Relaxed structures: SrZrO3/BaHf0.75Sn0.25O3 on BaHf0.75Sn0.25O3(001)

Each layer is strained to the substrate's lattice, and an alloy is one ordered cell. In a superlattice, the layers' middles were held while the interfaces relaxed.

Bulk SrZrO3, strained in its (001) plane, started from a⁻a⁻c⁻ tilts (SrZrO3), relaxed in r2SCAN:
{"group": "Imma", "cell": {"a": 5.891, "b": 8.138, "c": 5.891}, "sites": [["O", "4e", 0, 0.25, 0.9177], ["O", "8g", 0.25, 0.0441, 0.25], ["Sr", "4e", 0, 0.25, 0.4899], ["Zr", "4a", 0, 0, 0]]}
